Relaxed point defects in Cd2Cu3In3Si4S16 (P-4)

Each is one defect in a periodic cell, named by the atoms that it adds and removes. Nearby atoms may have rearranged, and its site needn't be the most stable one. Unless it was free, the lattice is the bulk crystal's, which may come from another functional.

Cd in place of one S atom (Cd9Cu12In12S63Si16, charge -2), loosely relaxed in r2SCAN:
112
Lattice="11.3466 0 0 0 11.3466 0 0 0 19.5615" pbc="T T T"
Cd 0.027 0.006 0.04
Cd 2.871 2.824 0.001
Cd 5.697 5.664 0
Cd 2.861 8.507 0.014
Cd 8.583 2.838 0.051
S 7.052 1.416 1.446
S 4.456 4.071 1.499
S 1.313 7.203 1.522
S 6.994 7.207 1.491
S 4.396 9.809 1.518
S 10.043 9.809 1.509
S 1.362 1.523 1.564
S 10.159 4.128 1.554
Si 5.835 2.791 2.518
Si 5.669 8.466 2.602
Si 11.343 8.502 2.586
Si 0.086 2.833 2.662
S 7.249 4.052 3.416
S 4.462 1.571 3.642
S 4.34 7.225 3.646
S 1.372 9.755 3.616
S 9.993 7.259 3.655
S 7.063 9.699 3.664
S 10.057 1.63 3.751
S 1.438 4.043 3.8
Cu 2.756 2.436 4.786
Cu 2.804 8.433 4.876
Cu 8.474 2.862 4.954
In 5.626 5.358 4.993
Cu 8.543 8.475 4.976
In -0.001 5.702 5.125
In 0.045 11.307 5.058
In 5.704 11.26 5.054
S 7.234 7.044 6.191
S 4.03 9.846 6.197
S 7.299 1.379 6.288
S 9.637 4.334 6.32
S 1.433 7.298 6.291
S 9.719 9.967 6.307
S 1.692 1.293 6.388
Cd 4.23 3.863 6.801
Si 8.517 0.014 7.397
Si 2.603 5.81 7.399
Si 8.409 5.756 7.358
Si 2.893 11.152 7.445
S 9.87 1.236 8.492
S 7.06 4.529 8.502
S 1.113 4.753 8.519
S 4.061 6.995 8.545
S 9.768 6.966 8.483
S 1.387 10.036 8.477
S 7.144 10.115 8.459
S 4.246 0.788 8.643
In 2.997 3.08 9.195
Cu 0.054 0.052 9.787
In 8.48 2.896 9.759
Cu 5.538 5.732 9.8
In 8.476 8.553 9.844
Cu 11.115 5.833 9.925
In 2.828 8.583 9.917
Cu 5.82 11.189 9.956
S 1.29 1.666 10.864
S 6.901 1.502 11.113
S 4.401 4.241 11.144
S 6.846 7.158 11.117
S 10.124 9.94 11.121
S 10.018 4.256 11.183
S 1.157 7.172 11.173
S 4.458 9.935 11.301
Si 0.051 2.868 12.057
Si 5.633 2.884 12.15
Si 11.319 8.56 12.221
Si 5.679 8.511 12.268
S 10.033 1.648 13.207
S 1.39 4.08 13.226
S 4.291 1.651 13.284
S 7.06 4.03 13.28
S 4.304 7.285 13.339
S 9.948 7.342 13.319
S 1.379 9.758 13.294
S 7.077 9.711 13.352
In 5.682 0.044 14.548
In 0.015 0.058 14.54
Cu 8.561 2.823 14.546
In 0.012 5.672 14.514
Cu 2.812 2.867 14.564
In 5.696 5.637 14.559
Cu 2.822 8.519 14.602
Cu 8.524 8.519 14.669
S 1.621 1.393 15.899
S 7.336 1.377 15.874
S 4.065 4.297 15.89
S 9.76 4.303 15.865
S 1.61 7.029 15.892
S 7.293 7.01 15.917
S 4.065 10.003 15.874
S 9.791 10.008 15.896
Si 2.846 0.015 16.967
Si 8.547 0.011 16.97
Si 2.845 5.666 16.968
Si 8.542 5.651 16.977
S 4.171 1.304 18.015
S 9.857 1.302 18.045
S 1.55 4.357 18.038
S 4.151 6.961 18.036
S 9.847 6.961 18.03
S 7.228 10.031 17.981
S 7.259 4.349 18.063
S 1.554 10.062 18.051
Cd 8.517 8.507 19.537
Cd 5.675 11.291 19.515
Cd 0.038 5.676 19.559

Cd in place of one S atom (Cd9Cu12In12S63Si16, charge -4), relaxed in r2SCAN:
112
Lattice="11.3466 0 0 0 11.3466 0 0 0 19.5615" pbc="T T T"
Cd 2.888 2.847 0.095
Cd 8.661 2.859 0.097
Cd 0.055 5.679 0.06
S 7.135 1.38 1.433
S 7.011 7.23 1.423
S 1.329 7.315 1.43
S 4.424 9.836 1.433
S 10.075 9.95 1.407
S 4.576 4.037 1.519
S 1.4 1.472 1.559
S 10.24 4.098 1.597
Si 5.681 8.485 2.532
Si 11.32 8.587 2.517
Si 5.934 2.732 2.556
Si 0.223 2.839 2.733
S 9.996 7.323 3.445
S 7.328 3.979 3.497
S 4.334 7.236 3.529
S 4.527 1.521 3.623
S 7.057 9.71 3.599
S 1.38 9.806 3.566
S 1.604 4.039 3.73
S 10.137 1.677 3.833
Cu 2.879 2.497 4.792
Cu 2.846 8.46 4.771
Cu 8.566 8.451 4.81
In 5.552 5.336 4.881
Cu 8.476 2.8 5.103
In 5.703 11.2 5.063
In 0.053 11.273 5.094
In 11.106 5.574 5.363
S 7.336 6.893 5.984
S 1.569 7.327 6.218
S 4.028 9.812 6.187
S 9.694 9.845 6.236
S 7.291 1.24 6.349
S 1.758 1.277 6.343
Cd 4.268 4.008 6.854
S 9.334 3.895 6.987
Si 8.18 5.641 7.445
Si 2.685 5.981 7.44
Si 2.897 11.133 7.439
Si 8.511 11.178 7.416
S 1.165 4.855 8.472
S 9.616 6.87 8.512
S 1.365 10.017 8.455
S 7.069 9.979 8.464
S 9.845 0.928 8.592
S 6.619 4.718 8.578
S 4.211 0.746 8.687
S 4.059 7.154 8.698
In 2.984 3.105 9.161
In 8.446 2.972 9.293
Cu 11.102 5.815 9.894
In 8.448 8.514 9.883
Cu 0.134 11.31 9.873
In 2.767 8.692 10.018
Cu 5.845 11.188 9.967
Cu 5.412 5.913 10.056
S 1.283 1.661 10.869
S 6.913 1.612 10.956
S 9.955 4.188 11.05
S 4.309 4.274 11.235
S 1.114 7.163 11.185
S 10.105 9.9 11.172
S 6.856 7.182 11.284
S 4.475 10.004 11.387
Si 11.318 2.859 11.978
Si 5.654 2.912 12.071
Si 11.28 8.516 12.262
Si 5.672 8.567 12.349
S 9.985 1.628 13.168
S 7.076 4.05 13.241
S 1.327 4.057 13.177
S 4.331 1.679 13.251
S 1.348 9.728 13.327
S 4.303 7.337 13.424
S 9.923 7.308 13.378
S 7.097 9.748 13.417
In 0.007 0.093 14.514
In 5.692 0.095 14.541
Cu 8.556 2.833 14.497
Cu 2.798 2.879 14.48
In 0.011 5.636 14.517
In 5.701 5.622 14.537
Cu 2.794 8.548 14.669
Cu 8.526 8.523 14.717
S 4.043 4.289 15.849
S 1.633 1.424 15.852
S 7.343 1.414 15.871
S 9.759 4.28 15.866
S 1.593 7.007 15.908
S 7.293 6.989 15.935
S 4.088 10.044 15.875
S 9.809 10.035 15.898
Si 2.861 0.064 16.941
Si 8.564 0.049 16.956
Si 8.552 5.632 16.986
Si 2.852 5.651 16.968
S 4.161 1.359 18.011
S 9.875 1.374 17.976
S 9.863 6.931 18.035
S 4.182 6.951 17.995
S 1.563 10.099 17.979
S 7.262 10.054 17.959
S 7.287 4.321 18.077
S 1.583 4.358 18.077
Cd 5.708 -0.001 19.47
Cd 0.068 0.096 19.515
Cd 5.713 5.658 19.543
Cd 2.887 8.549 19.491
Cd 8.587 8.546 19.538

Cd in place of one S atom (Cd9Cu12In12S63Si16, charge +1, atomic moments summing to 0.6 μB), loosely relaxed in r2SCAN:
112
Lattice="11.3466 0 0 0 11.3466 0 0 0 19.5615" pbc="T T T"
Cd 2.848 8.517 0.012
S 1.328 1.508 1.531
S 6.958 1.49 1.525
S 4.383 4.137 1.542
S 10.066 4.131 1.467
S 1.316 7.175 1.524
S 6.979 7.194 1.508
S 10.068 9.802 1.541
S 4.364 9.818 1.582
Si 0.001 2.83 2.533
Si 5.771 2.902 2.561
Si 0.016 8.476 2.58
Si 5.682 8.479 2.589
S 7.206 4.142 3.51
S 1.365 4.084 3.622
S 9.982 1.629 3.652
S 4.362 7.265 3.729
S 9.991 7.261 3.681
S 1.378 9.679 3.712
S 7.084 9.708 3.657
S 4.475 1.77 3.894
Cu 2.533 2.486 4.677
Cu 8.5 2.88 4.916
In 11.292 11.296 4.924
In 5.746 5.571 5.011
In 11.326 5.653 5.016
Cu 2.86 8.461 4.992
Cu 8.54 8.494 4.984
In 5.756 11.262 5.014
S 1.515 1.381 6.303
S 7.326 1.399 6.261
S 9.711 4.279 6.316
S 1.686 6.93 6.29
S 7.318 7.068 6.298
S 4.029 10.001 6.297
S 9.727 9.966 6.316
Cd 4.382 3.581 6.543
Si 2.818 0.041 7.351
Si 8.53 0.03 7.383
Si 8.508 5.692 7.378
Si 2.773 5.536 7.501
S 4.179 1.401 8.379
S 7.13 10.173 8.443
S 9.884 1.263 8.467
S 7.121 4.46 8.47
S 4.178 6.83 8.473
S 9.875 6.897 8.487
S 1.497 10.205 8.51
S 1.335 4.434 8.625
Cu 5.653 0.075 9.703
Cu 11.31 0.038 9.78
In 8.495 2.844 9.808
Cu 5.672 5.684 9.781
In 2.846 8.501 9.77
In 8.496 8.541 9.769
In 2.759 2.874 9.949
Cu 11.254 5.711 9.877
S 4.46 9.928 11.021
S 6.86 1.471 11.075
S 4.462 4.238 11.118
S 10.084 4.205 11.149
S 1.215 7.164 11.101
S 6.884 7.166 11.073
S 10.117 9.907 11.075
S 1.184 1.424 11.161
Si 5.673 8.561 12.145
Si 5.674 2.849 12.197
Si 11.312 2.828 12.227
Si 11.333 8.539 12.178
S 4.289 7.352 13.228
S 7.05 9.765 13.236
S 4.293 1.63 13.263
S 9.937 1.606 13.287
S 1.355 4.057 13.27
S 7.05 4.071 13.26
S 9.955 7.32 13.254
S 1.363 9.751 13.259
In 5.661 5.716 14.535
In 5.673 0.013 14.574
In 11.338 0.003 14.594
Cu 2.833 2.847 14.575
Cu 8.493 2.849 14.583
In 11.331 5.703 14.567
Cu 2.824 8.534 14.566
Cu 8.486 8.535 14.565
S 4.062 4.333 15.85
S 1.615 1.377 15.884
S 7.282 1.377 15.891
S 9.725 4.318 15.874
S 1.615 7.056 15.871
S 7.278 7.056 15.868
S 4.058 9.987 15.873
S 9.719 9.977 15.885
Si 2.839 0.006 16.968
Si 8.501 0 16.975
Si 2.844 5.69 16.957
Si 8.498 5.684 16.96
S 4.153 1.302 18.027
S 9.817 1.293 18.035
S 1.546 4.375 18.014
S 7.19 4.38 18.019
S 4.146 6.993 18.023
S 9.808 6.99 18.014
S 1.541 10.042 18.03
S 7.194 10.042 18.032
Cd 2.847 2.84 19.546
Cd 8.48 2.822 19.537
Cd 0.009 5.69 19.511
Cd 5.659 5.679 19.545
Cd 0.004 11.331 19.55
Cd 8.511 8.517 19.556
Cd 5.642 11.311 19.554

Cd in place of one S atom (Cd9Cu12In12S63Si16, charge -1, atomic moments summing to 0.6 μB), loosely relaxed in r2SCAN:
112
Lattice="11.3466 0 0 0 11.3466 0 0 0 19.5615" pbc="T T T"
Cd 8.563 2.841 0.003
Cd 5.693 5.681 0.004
Cd 2.874 8.509 0.025
Cd 8.537 8.523 0.009
Cd 0.029 11.34 0.019
S 7.047 1.433 1.44
S 1.373 1.505 1.538
S 4.444 4.09 1.501
S 10.149 4.125 1.501
S 1.334 7.184 1.528
S 7.011 7.201 1.503
S 10.087 9.804 1.546
S 4.401 9.801 1.554
Si 5.838 2.819 2.5
Si 0.075 2.824 2.591
Si 0.033 8.479 2.604
Si 5.693 8.458 2.613
S 7.258 4.083 3.395
S 4.476 1.604 3.653
S 10.054 1.615 3.689
S 1.421 4.06 3.707
S 4.385 7.216 3.688
S 10.015 7.246 3.678
S 1.407 9.676 3.709
S 7.093 9.698 3.665
Cu 2.717 2.47 4.7
Cu 8.504 2.876 4.89
In 5.666 5.344 5.008
Cu 2.871 8.373 4.972
Cu 8.557 8.47 4.984
In 0.029 11.3 4.998
In 5.738 11.27 5.015
In 0.007 5.665 5.087
S 7.345 1.391 6.238
S 7.262 7.032 6.21
S 4.047 9.912 6.241
S 1.652 1.355 6.316
S 9.662 4.304 6.311
S 1.6 7.043 6.337
S 9.741 9.966 6.313
Cd 4.309 3.71 6.788
Si 8.536 0.03 7.375
Si 8.439 5.729 7.353
Si 2.898 11.292 7.378
Si 2.663 5.563 7.546
S 4.292 1.143 8.434
S 7.14 10.161 8.437
S 9.878 1.259 8.484
S 7.073 4.504 8.499
S 9.794 6.937 8.485
S 1.479 10.165 8.497
S 1.095 4.605 8.634
S 4.082 6.87 8.562
In 2.787 2.993 9.634
Cu 0.007 0.054 9.787
In 8.476 2.877 9.789
Cu 5.62 5.721 9.834
In 2.822 8.536 9.838
In 8.476 8.562 9.788
Cu 5.701 11.319 9.795
Cu 11.108 5.818 9.957
S 1.211 1.532 11.079
S 6.863 1.494 11.101
S 6.872 7.192 11.112
S 4.446 9.946 11.143
S 10.11 9.936 11.09
S 9.999 4.239 11.218
S 4.431 4.274 11.186
S 1.163 7.187 11.152
Si 5.649 2.88 12.192
Si 11.316 2.851 12.173
Si 5.667 8.564 12.203
Si 11.306 8.567 12.205
S 4.287 1.645 13.286
S 9.957 1.623 13.281
S 1.342 4.072 13.267
S 7.056 4.053 13.295
S 4.288 7.339 13.276
S 9.937 7.345 13.297
S 1.357 9.771 13.276
S 7.054 9.771 13.286
In 5.674 5.695 14.535
In 5.674 0.042 14.575
In 11.344 0.037 14.579
Cu 8.518 2.843 14.593
Cu 2.812 2.865 14.57
In 11.336 5.708 14.553
Cu 2.813 8.54 14.574
Cu 8.479 8.544 14.603
S 1.622 1.383 15.898
S 7.304 1.38 15.91
S 4.063 4.326 15.858
S 9.743 4.321 15.88
S 7.281 7.043 15.893
S 1.618 7.054 15.885
S 4.061 9.991 15.87
S 9.746 9.988 15.887
Si 2.845 0.003 16.971
Si 8.528 0 16.982
Si 2.851 5.683 16.962
Si 8.519 5.679 16.972
S 4.17 1.294 18.016
S 9.854 1.289 18.035
S 1.559 4.368 18.022
S 7.233 4.373 18.047
S 4.158 6.976 18.03
S 9.83 6.984 18.025
S 1.556 10.044 18.047
S 7.224 10.023 18.014
Cd 2.877 2.833 19.547
Cd 0.039 5.693 19.53
Cd 5.662 11.289 19.535

Cd in place of one Si atom (Cd9Cu12In12S64Si15, charge -2), loosely relaxed in r2SCAN:
112
Lattice="11.3466 0 0 0 11.3466 0 0 0 19.5615" pbc="T T T"
Cd 5.699 5.654 -0.001
Cd 2.808 8.536 0.005
Cd 8.535 8.483 0.004
S 1.618 1.222 1.432
S 9.726 4.455 1.433
S 6.959 1.549 1.487
S 4.383 4.125 1.487
S 1.279 7.214 1.493
S 6.974 7.196 1.539
S 4.371 9.823 1.539
S 10.065 9.802 1.493
Cd 0.001 2.841 2.528
Si 5.672 2.838 2.583
Si 0 8.509 2.597
Si 5.672 8.51 2.595
S 4.312 1.653 3.731
S 7.034 4.02 3.731
S 4.302 7.288 3.694
S 10.017 7.295 3.742
S 1.328 9.723 3.741
S 7.043 9.73 3.693
S 9.701 1.376 3.759
S 1.648 4.302 3.763
In 5.684 0.022 4.989
In 11.227 0.021 4.984
In 5.661 5.648 4.988
In 0.116 5.653 4.991
Cu 2.819 8.492 4.999
Cu 8.524 8.523 4.999
Cu 8.484 2.764 5.058
Cu 2.856 2.9 5.057
S 1.614 1.369 6.279
S 9.731 4.302 6.28
S 7.291 7.044 6.299
S 4.052 9.974 6.298
S 7.221 1.356 6.43
S 4.124 4.316 6.431
S 1.634 7.109 6.422
S 9.711 9.91 6.417
Si 2.824 0.01 7.356
Si 2.865 5.707 7.425
Si 8.52 5.66 7.355
Si 8.48 11.31 7.423
S 4.199 1.214 8.477
S 9.87 1.196 8.495
S 1.474 4.475 8.495
S 7.146 4.458 8.478
S 4.239 6.914 8.533
S 9.882 6.874 8.476
S 1.461 10.144 8.476
S 7.107 10.104 8.532
Cu 0.006 0.004 9.784
Cu 5.643 0.001 9.792
In 2.837 2.839 9.758
In 8.508 2.832 9.759
Cu 5.702 5.669 9.793
Cu 11.339 5.668 9.783
In 2.826 8.531 9.768
In 8.519 8.488 9.769
S 1.221 1.468 11.094
S 6.884 1.462 11.086
S 4.458 4.21 11.087
S 10.123 4.204 11.094
S 1.212 7.141 11.085
S 6.904 7.129 11.115
S 4.44 9.891 11.113
S 10.133 9.878 11.086
Si 5.672 2.836 12.168
Si 11.345 2.837 12.177
Si 0 8.51 12.175
Si 5.672 8.511 12.169
S 4.291 7.281 13.232
S 7.053 9.74 13.232
S 4.298 1.629 13.263
S 9.969 1.617 13.257
S 7.046 4.044 13.262
S 1.374 4.058 13.256
S 9.972 7.299 13.264
S 1.373 9.722 13.264
In 5.689 0.008 14.558
Cu 2.83 2.844 14.57
Cu 8.514 2.831 14.571
In 0.002 5.677 14.577
In 5.655 5.665 14.557
Cu 2.839 8.487 14.552
Cu 8.504 8.534 14.552
In 11.342 11.344 14.576
S 7.264 7.064 15.816
S 4.079 9.957 15.817
S 1.629 1.353 15.855
S 7.305 1.356 15.87
S 4.04 4.318 15.869
S 9.716 4.321 15.856
S 1.625 7.038 15.87
S 9.718 9.983 15.869
Si 8.479 5.704 16.93
Si 2.864 11.316 16.931
Si 2.837 5.681 16.999
Si 8.509 11.34 16.999
S 4.202 1.284 17.913
S 7.143 4.39 17.915
S 9.802 7.027 17.917
S 1.54 9.995 17.921
S 4.151 6.986 18.038
S 7.193 10.034 18.037
S 9.805 1.279 18.057
S 1.539 4.396 18.055
Cd 2.825 2.743 19.531
Cd 8.521 2.931 19.534
Cd 11.249 5.67 19.549
Cd 0.093 0.004 19.553
Cd 5.644 0.02 19.559

Cd in place of one Si atom (Cd9Cu12In12S64Si15, charge -1, atomic moments summing to 0.8 μB), loosely relaxed in r2SCAN:
112
Lattice="11.3466 0 0 0 11.3466 0 0 0 19.5615" pbc="T T T"
Cd 2.811 8.53 -0.002
S 1.597 1.23 1.458
S 6.962 1.547 1.493
S 4.38 4.125 1.495
S 9.742 4.448 1.453
S 1.281 7.207 1.501
S 6.976 7.188 1.537
S 4.368 9.829 1.537
S 10.064 9.808 1.498
Cd 11.341 2.839 2.537
Si 5.673 2.837 2.569
Si -0.001 8.508 2.586
Si 5.673 8.509 2.574
S 4.33 1.642 3.741
S 7.017 4.033 3.736
S 4.295 7.299 3.68
S 10.005 7.298 3.729
S 1.34 9.718 3.728
S 7.052 9.719 3.679
S 9.705 1.372 3.807
S 1.633 4.296 3.812
In 0.093 5.708 5.01
In 5.67 5.702 4.973
Cu 2.819 8.493 5
Cu 8.526 8.522 5
In 5.68 11.316 4.975
In 11.252 11.312 5.003
Cu 8.472 2.771 5.058
Cu 2.878 2.904 5.066
S 1.604 1.362 6.283
S 9.745 4.31 6.286
S 7.293 7.051 6.306
S 4.052 9.968 6.304
S 7.248 1.331 6.381
S 4.106 4.346 6.388
S 1.619 7.131 6.428
S 9.726 9.89 6.424
Si 2.833 0.009 7.367
Si 2.842 5.722 7.431
Si 8.512 5.662 7.367
Si 8.505 11.297 7.43
S 4.203 1.233 8.463
S 9.872 1.206 8.488
S 7.141 4.441 8.464
S 1.473 4.467 8.487
S 4.237 6.904 8.526
S 9.878 6.87 8.479
S 7.109 10.117 8.526
S 1.467 10.15 8.478
Cu 0.006 0.009 9.783
Cu 5.637 0.013 9.786
In 2.838 2.841 9.786
In 8.506 2.832 9.787
Cu 5.706 5.659 9.786
Cu 11.339 5.663 9.782
In 2.828 8.527 9.783
In 8.515 8.493 9.783
S 1.222 1.465 11.095
S 6.88 1.459 11.088
S 4.462 4.213 11.089
S 10.122 4.208 11.095
S 1.211 7.137 11.079
S 6.899 7.128 11.101
S 4.445 9.891 11.101
S 10.132 9.882 11.08
Si -0.001 2.837 12.178
Si 5.672 2.836 12.177
Si -0.001 8.51 12.172
Si 5.672 8.51 12.168
S 4.291 7.284 13.229
S 7.052 9.738 13.229
S 4.296 1.627 13.262
S 9.972 1.616 13.255
S 7.047 4.046 13.262
S 1.373 4.058 13.254
S 9.97 7.301 13.259
S 1.373 9.72 13.258
In 5.689 0.006 14.56
Cu 2.827 2.843 14.569
Cu 8.516 2.831 14.569
In -0.001 5.679 14.575
In 5.654 5.667 14.559
Cu 2.839 8.488 14.552
Cu 8.503 8.533 14.551
In 11.344 11.341 14.575
S 7.266 7.061 15.82
S 4.077 9.959 15.822
S 1.627 1.353 15.857
S 7.302 1.361 15.869
S 4.042 4.313 15.868
S 9.716 4.32 15.857
S 1.621 7.038 15.868
S 9.723 9.981 15.867
Si 8.481 5.702 16.932
Si 2.861 11.318 16.934
Si 2.835 5.679 16.988
Si 8.509 11.34 16.988
S 4.194 1.289 17.925
S 7.15 4.384 17.925
S 9.805 7.025 17.926
S 1.538 9.995 17.93
S 4.147 6.985 18.034
S 7.197 10.034 18.032
S 9.804 1.278 18.056
S 1.54 4.395 18.056
Cd 0.092 0.005 19.542
Cd 5.65 0.014 19.544
Cd 2.812 2.74 19.529
Cd 8.532 2.931 19.528
Cd 5.693 5.657 19.545
Cd 11.251 5.67 19.539
Cd 8.532 8.488 19.558

Cd in place of one In atom (Cd9Cu12In11S64Si16, charge -1), loosely relaxed in r2SCAN:
112
Lattice="11.3466 0 0 0 11.3466 0 0 0 19.5615" pbc="T T T"
Cd 2.837 2.834 -0.001
Cd 5.671 5.673 0.002
Cd 2.836 8.508 -0.001
Cd 0.004 11.343 0.002
S 1.299 1.533 1.53
S 6.974 1.528 1.526
S 4.375 4.136 1.53
S 10.046 4.142 1.528
S 1.294 7.199 1.521
S 6.975 7.205 1.527
S 4.379 9.818 1.521
S 10.045 9.814 1.528
Si 5.675 2.831 2.6
Si 11.345 2.838 2.599
Si 5.675 8.513 2.593
Si 11.344 8.505 2.594
S 4.311 1.612 3.691
S 9.986 1.608 3.687
S 1.362 4.058 3.691
S 7.035 4.061 3.688
S 4.307 7.285 3.67
S 9.986 7.282 3.691
S 1.366 9.732 3.671
S 7.033 9.735 3.691
In 0.019 0 5.021
Cu 2.838 2.837 4.987
Cu 8.51 2.834 4.978
In 0.01 5.674 5.037
In 5.655 5.67 5.019
Cu 2.838 8.509 4.966
Cu 8.509 8.509 4.982
In 5.662 11.342 5.038
S 1.637 1.365 6.3
S 7.308 1.372 6.299
S 4.039 4.305 6.3
S 9.711 4.297 6.298
S 1.624 7.077 6.286
S 7.29 7.051 6.299
S 4.049 9.939 6.288
S 9.73 9.965 6.298
Si 2.878 0.002 7.4
Si 2.796 5.667 7.398
Si 8.5 5.672 7.392
Si 8.52 11.343 7.392
S 4.26 1.204 8.415
S 1.419 4.461 8.413
S 9.893 1.215 8.471
S 7.125 4.459 8.476
S 4.201 6.881 8.468
S 9.882 6.88 8.475
S 1.475 10.131 8.467
S 7.141 10.13 8.474
Cu 0.008 0.012 9.784
Cu 5.664 0.008 9.772
Cd 2.839 2.832 9.774
In 8.511 2.836 9.783
Cu 0.017 5.652 9.766
Cu 5.655 5.652 9.785
In 2.838 8.506 9.77
In 8.512 8.506 9.774
S 1.207 1.413 11.14
S 6.888 1.473 11.092
S 10.133 4.199 11.093
S 4.462 4.252 11.146
S 1.216 7.127 11.085
S 6.887 7.14 11.082
S 4.458 9.889 11.085
S 10.133 9.877 11.082
Si 0.005 2.793 12.155
Si 5.67 2.875 12.158
Si 5.677 8.518 12.165
Si 11.344 8.498 12.164
S 4.307 1.635 13.26
S 9.943 1.624 13.273
S 1.368 4.033 13.258
S 7.081 4.048 13.272
S 4.301 7.307 13.261
S 9.966 7.286 13.26
S 1.375 9.709 13.259
S 7.056 9.728 13.261
In 5.673 0.016 14.535
In 11.345 0.007 14.517
In 0.002 5.653 14.535
In 5.678 5.662 14.519
Cu 2.837 2.835 14.569
Cu 8.512 2.836 14.588
Cu 2.837 8.508 14.575
Cu 8.512 8.507 14.572
S 1.612 1.36 15.868
S 7.285 1.365 15.888
S 4.063 4.31 15.87
S 9.738 4.305 15.89
S 1.611 7.032 15.871
S 7.284 7.032 15.869
S 4.064 9.984 15.87
S 9.738 9.985 15.867
Si 2.841 5.673 16.958
Si 8.509 5.675 16.962
Si 2.835 11.344 16.957
Si 8.514 11.343 16.961
S 4.138 1.299 18.028
S 9.818 1.294 18.036
S 1.537 4.371 18.029
S 7.204 4.376 18.035
S 4.143 6.973 18.032
S 9.815 6.975 18.03
S 1.532 10.045 18.031
S 7.207 10.043 18.029
Cd 5.676 0.002 19.551
Cd 8.511 2.835 19.559
Cd 11.344 5.667 19.552
Cd 8.511 8.509 19.559

Si in place of one S atom (Cd8Cu12In12S63Si17, charge -2), loosely relaxed in r2SCAN:
112
Lattice="11.3466 0 0 0 11.3466 0 0 0 19.5615" pbc="T T T"
Cd 8.556 2.851 0.015
Cd 2.803 8.515 0.019
Cd 8.557 8.521 0
Cd 0.001 5.695 0.054
Cd 11.33 11.329 0.052
S 6.973 1.519 1.473
S 1.293 1.551 1.526
S 4.358 4.133 1.482
S 1.305 7.213 1.53
S 7.004 7.194 1.477
S 4.41 9.828 1.472
S 10.044 9.799 1.542
S 10.066 4.14 1.557
Si 5.677 2.833 2.538
Si 5.708 8.511 2.535
Si 0.025 2.853 2.655
Si 11.301 8.449 2.679
S 7.066 4.065 3.559
S 4.335 7.3 3.597
S 7.068 9.722 3.64
S 1.396 9.79 3.576
S 4.339 1.619 3.663
S 10.009 1.607 3.721
S 1.369 4.074 3.746
S 10.139 7.224 3.834
Cu 8.38 2.738 4.893
In 5.732 5.698 4.921
Cu 8.568 8.46 4.897
Cu 2.855 8.572 4.861
Cu 2.938 2.891 4.992
In 0.045 11.295 4.999
In 5.688 11.313 4.963
In 0.52 4.821 6.017
S 9.434 4.312 6.181
S 1.756 7.106 6.177
S 1.707 1.33 6.255
S 7.252 1.358 6.308
S 4.176 4.384 6.29
S 7.249 7.127 6.284
S 4.08 9.932 6.251
S 9.712 9.973 6.283
Si 8.517 0.004 7.373
Si 8.415 5.704 7.371
Si 2.975 5.849 7.398
Si 2.895 11.303 7.377
Si 1.346 4.638 8.438
S 4.25 1.135 8.495
S 9.876 1.234 8.475
S 7.06 4.522 8.537
S 9.822 6.883 8.476
S 4.397 7.068 8.48
S 1.476 10.13 8.47
S 7.139 10.134 8.469
In 2.701 2.834 9.536
In 8.474 2.874 9.74
Cu 0.015 0.028 9.78
Cu 11.238 5.662 9.818
In 2.833 8.481 9.765
In 8.48 8.502 9.771
Cu 5.698 11.302 9.816
Cu 5.622 5.72 9.868
S 4.394 4.159 11.045
S 1.221 1.43 11.141
S 6.888 1.467 11.094
S 1.173 7.141 11.091
S 4.434 9.889 11.128
S 10.112 9.894 11.074
S 10.047 4.202 11.164
S 6.901 7.151 11.169
Si 5.625 2.846 12.13
Si 11.327 2.81 12.153
Si 5.659 8.527 12.202
Si 11.335 8.533 12.165
S 1.351 4.043 13.25
S 4.27 1.63 13.265
S 9.94 1.625 13.278
S 7.009 4.04 13.257
S 4.278 7.307 13.284
S 9.962 7.314 13.263
S 1.359 9.743 13.266
S 7.033 9.744 13.296
In 11.331 0.019 14.544
In 5.656 5.666 14.544
In 11.33 5.665 14.529
In 5.65 0.032 14.559
Cu 8.474 2.845 14.568
Cu 2.813 2.853 14.568
Cu 2.807 8.524 14.573
Cu 8.501 8.514 14.578
S 1.598 1.378 15.874
S 7.28 1.37 15.893
S 4.037 4.316 15.879
S 9.713 4.307 15.858
S 1.592 7.04 15.863
S 7.278 7.03 15.872
S 4.038 9.993 15.873
S 9.732 9.983 15.872
Si 2.816 0.009 16.965
Si 8.514 -0.001 16.967
Si 2.81 5.681 16.966
Si 8.505 5.67 16.966
S 4.127 1.319 18.008
S 9.825 1.289 18.033
S 1.494 4.389 18.021
S 7.211 4.368 18.039
S 4.117 6.985 18.021
S 9.825 6.957 18.019
S 7.215 10.028 18.009
S 1.517 10.064 18.035
Cd 5.68 0.006 19.5
Cd 2.797 2.843 19.538
Cd 5.66 5.685 19.544
